Relaxed structures: amorphous Hf62Si20Al18 oxide

A learned potential made each cell by melting and quenching, and DFT then relaxed it at 0 K.

A cell of the glass, with its volume free (Al6Hf21O65Si7), relaxed in r2SCAN+rVV10:
99
Lattice="10.5184 0 0 0 10.5184 0 0 0 10.5184" pbc="T T T"
O 2.357 0.177 0.077
Hf 5.87 7.268 0.161
O 4.612 8.937 0.282
O 5.28 0.858 0.444
O 10.237 0.892 0.478
O 7.635 6.098 0.654
Hf 9.213 9.621 0.655
O 8.376 3.247 0.808
Al 6.826 4.424 0.915
Hf 2.632 8.792 1.022
O 5.36 5.435 1.21
Si 9.053 6.702 1.203
O 1.898 4.641 1.252
O 3.313 6.886 1.579
O 7.769 0.092 1.716
O 9.914 5.475 1.681
O 0.565 9.171 1.702
O 3.363 2.474 1.865
Hf 5.625 9.845 1.981
O 6.036 7.737 2.118
O 6.392 3.2 2.164
O 8.791 7.903 2.349
Hf 8.248 1.979 2.432
Si 2.518 3.758 2.394
Al 4.505 6.083 2.607
O 3.594 9.251 2.708
O 4.79 0.762 3.129
Al 10.263 4.524 3.065
O 1.155 3.289 3.206
O 3.736 4.499 3.22
O 9.927 0.962 3.451
Hf 4.988 2.66 3.47
Hf 10.426 9.512 3.553
O 9.039 3.425 3.669
O 6.281 9.434 3.85
O 7.046 1.708 4.041
Hf 7.105 7.414 4.072
O 1.582 10.428 4.13
O 7.143 5.344 4.21
O 0.363 5.617 4.169
O 4.944 6.731 4.19
Hf 3.599 10.244 4.504
Hf 0.996 1.815 4.629
O 3.075 1.986 4.643
O 8.678 9.395 4.726
O 0.531 8.073 5.024
Hf 7.528 3.588 5.24
O 2.583 6.213 5.256
Si 0.992 6.495 5.286
Hf 6.995 0.011 5.429
O 5.424 3.059 5.393
Si 3.941 7.024 5.429
O 8.658 7.015 5.421
O 3.62 8.573 5.537
O 5.088 0.466 5.871
O 6.441 8.246 5.932
Al 9.552 8.49 6.005
O 8.107 1.639 6.271
O 9.177 4.252 6.327
O 0.872 2.704 6.379
O 2.461 0.389 6.549
O 10.337 10.185 6.491
Hf 3.936 2.059 6.56
O 0.484 6.087 6.777
O 4.702 6.607 6.858
O 6.758 4.687 6.981
Hf 8.377 5.919 7.097
O 3.756 3.858 7.297
Si 5.686 7.877 7.308
Si 1.28 10.117 7.328
O 7.478 9.965 7.523
Hf 0.265 4.082 7.725
O 9.301 7.851 7.657
O 1.437 8.609 7.818
Hf 9.073 0.9 7.864
O 5.037 9.045 8.154
Hf 5.165 4.779 8.277
O 6.881 7.194 8.301
O 0.743 0.632 8.519
O 4.477 1.42 8.515
O 9.509 2.761 8.649
O 9.493 5.469 8.699
Al 8.075 8.646 8.657
Hf 0.471 7.063 8.777
O 1.545 5.281 8.899
Hf 5.844 0.065 9.188
O 7.453 1.372 9.169
O 9.308 9.813 9.218
O 4.565 6.383 9.395
Al 8.049 2.969 9.635
O 6.657 4.07 9.621
O 1.716 2.506 9.903
O 4.015 3.94 9.894
Si 1.045 1.057 10.093
O 1.848 7.48 10.191
O 7.155 8.962 10.203
Hf 3.671 2.068 10.374
Hf 2.873 5.653 10.399
O 9.627 7.595 10.441

A cell of the glass, with its volume free (Al6Hf21O65Si7), relaxed in r2SCAN+rVV10:
99
Lattice="10.5776 0 0 0 10.5776 0 0 0 10.5776" pbc="T T T"
O 5.217 5.89 0.269
O 0.562 8.884 0.292
O 9.692 6.856 0.418
O 1.834 1.162 0.834
O 3.428 9.157 0.762
O 9.765 0.523 0.912
O 3.758 3.117 0.925
Si 5.01 2.027 1.032
O 7.334 10.511 1.095
Hf 9.718 4.857 1.16
Hf 3.729 5.207 1.2
Hf 5.623 9.407 1.468
O 6.295 2.801 1.645
O 1.095 3.697 1.602
O 7.723 5.387 1.568
O 2.433 6.849 1.699
O 6.772 7.666 1.701
O 4.748 0.668 1.841
O 8.921 3.2 1.866
Hf 0.307 7.712 1.869
Si 3.088 8.309 2.119
Hf 8.698 0.079 2.632
Hf 1.634 2.113 2.59
Si 7.526 3.068 2.65
O 10.531 5.874 2.672
O 4.523 8.263 2.796
O 9.684 8.903 2.918
O 4.6 5.356 3.026
O 1.813 8.899 2.995
Hf 6.637 6.186 3.197
O 0.246 1.007 3.551
O 7.972 1.781 3.618
O 2.998 3.044 3.581
O 6.911 9.669 3.551
O 6.996 4.102 3.815
O 8.519 6.577 4.059
Al 10.041 5.572 4.365
Hf 3.276 4.727 4.587
Hf 0.702 9.709 4.604
O 9.963 3.75 4.722
O 1.386 5.34 4.75
O 5.526 1.369 4.92
Al 5.693 10.216 4.863
O 9.23 10.357 4.919
O 6.317 7.087 4.996
Hf 8.192 8.443 5.022
O 4.153 9.378 5.147
Hf 9.531 1.809 5.264
O 3.84 6.603 5.523
O 10.363 8.196 5.474
Hf 6.486 2.897 5.579
O 4.911 4.268 5.828
O 1.698 0.116 5.904
Si 3.657 8.158 6.038
O 6.743 9.589 6.143
O 2.627 3.506 6.203
O 10.053 5.896 6.154
O 8.034 2.087 6.418
Hf 0.696 4.134 6.393
O 2.122 8.182 6.537
O 0.395 2.124 6.627
O 7.241 4.903 6.571
Hf 5.593 6.08 6.65
Al 0.633 7.217 6.811
O 8.137 7.793 6.913
Al 3.977 3.518 7.354
O 4.711 8.095 7.395
O 5.44 2.472 7.533
O 1.569 5.639 7.599
Hf 1.91 1.029 7.666
O 9.618 4.063 7.706
Hf 8.583 5.938 7.65
Hf 6.689 8.772 8.016
O 4.178 0.205 8.111
O 4.117 5.171 8.059
O 10.253 7.248 8.312
O 6.599 6.632 8.445
O 6.797 0.243 8.527
Si 5.431 1.169 8.529
O 2.915 2.641 8.548
Si 2.735 5.775 8.721
O 1.92 10.111 9.032
O 9.828 10.022 9.109
O 0.651 1.618 9.213
Si 9.157 3.623 9.172
O 2.843 7.268 9.234
Hf 3.598 9.04 9.294
O 8.348 2.314 9.489
O 8.294 5.004 9.593
Al 9.864 8.258 9.674
O 8.029 8.379 9.686
Hf 8.35 0.407 9.969
O 5.544 8.911 9.97
O 5.342 1.67 10.058
O 10.486 3.909 10.073
O 2.452 4.911 10.076
Al 0.654 0.074 10.315
Hf 1.757 2.921 10.264
Hf 7.101 6.612 10.574

A cell of the glass, with its volume free (Al6Hf21O63Si6), relaxed in r2SCAN+rVV10:
96
Lattice="10.5082 0 0 0 10.5082 0 0 0 10.5082" pbc="T T T"
O 1.841 4.153 0.013
Hf 3.638 3.22 0.154
O 6.291 6.024 0.307
Si 0.449 7.113 0.328
O 8.203 2.361 0.645
Hf 10.34 3.775 0.615
O 2.658 9.915 0.74
O 4.441 7.975 0.835
Si 4.248 9.579 0.838
O 10.009 10.067 0.887
O 8.585 4.906 1.043
Hf 6.744 3.911 1.114
O 1.761 6.913 1.206
Hf 1.223 0.675 1.3
O 4.638 4.401 1.431
O 9.724 7.332 1.378
O 3.081 1.938 1.662
Hf 4.91 6.373 1.88
Al 8.301 6.352 2.138
O -0.001 2.286 2.177
O 4.998 10.107 2.214
O 0.656 4.688 2.316
O 7.675 8.033 2.425
O 6.443 2.367 2.5
Hf 8.443 1.773 2.601
Hf 9.593 8.986 2.647
O 6.712 5.399 2.727
Al 1.533 6.153 2.84
O 0.761 10.19 3.033
O 8.075 10.38 3.007
Hf 4.563 1.519 3.112
O 3.277 5.978 3.271
O 8.707 3.658 3.505
O 5.372 7.477 3.525
O 0.774 7.6 3.637
Hf 6.431 9.217 3.576
Hf 0.279 3.459 3.937
O 8.909 6.249 3.86
O 3.031 0.45 4.184
O 9.593 1.605 4.377
O 5.761 0.443 4.511
O 4.626 2.753 4.584
Hf 7.576 4.902 4.638
Hf 1.668 9.241 4.621
O 0.916 5.262 4.719
O 1.75 2.585 4.914
Hf 4.205 6.678 4.912
O 9.565 8.905 4.871
O 3.406 8.417 5.041
Hf 10.272 6.677 5.435
O 7.066 8.686 5.432
Si 2.432 1.258 5.474
O 5.834 5.435 5.483
O 7.424 2.855 5.621
Si 8.766 1.865 5.731
Hf 5.685 1.793 6.009
Si 8.433 9.336 6.009
O 1.414 0.137 6.116
O 8.108 0.448 6.143
O 8.632 5.581 6.275
O 1.096 8.046 6.257
O 9.807 2.65 6.632
O 3.561 1.45 6.663
O 4.192 6.437 6.991
O 5.018 3.43 7.106
Al 5.398 5.109 7.218
O 0.291 5.933 7.441
O 9.019 8.864 7.442
Al 3.432 2.964 7.787
O 1.671 3.332 7.772
O 5.838 0.874 7.922
Hf 1.442 8.874 8.002
O 3.445 9.368 8.038
O 6.777 5.42 8.319
Hf 9.059 5.502 8.305
Al 4.051 7.674 8.254
Hf 0.063 1.993 8.383
O 0.511 0.009 8.618
Al 4.245 0.364 8.57
O 8.701 1.022 8.786
Hf 1.774 5.183 8.752
O 2.461 7.142 8.789
O 3.72 4.508 8.87
O 5.643 7.767 8.867
O 9.59 3.729 9.084
O 3.407 1.809 9.155
Si 6.699 6.71 9.399
O 8.269 7.144 9.352
Hf 9.179 9.571 9.431
Hf 6.912 1.123 9.725
O 0.328 8.245 9.661
O 0.088 5.757 9.988
O 4.964 10.431 10.145
O 5.743 2.791 10.244
O 0.601 1.976 10.336
O 7.495 9.883 10.368
